Relaxed crystal structures

HgCdPCl (Pna21), relaxed in r2SCAN+rVV10:
{"group": "Pna2_1", "cell": {"a": 7.824, "b": 8.685, "c": 6.807}, "sites": [["Hg", "4a", 0.0047, 0.0124, 0.027], ["Cd", "4a", 0.0554, 0.6218, 0.87], ["P", "4a", 0.132, 0.151, 0.2913], ["Cl", "4a", 0.0789, 0.6293, 0.2625]]}
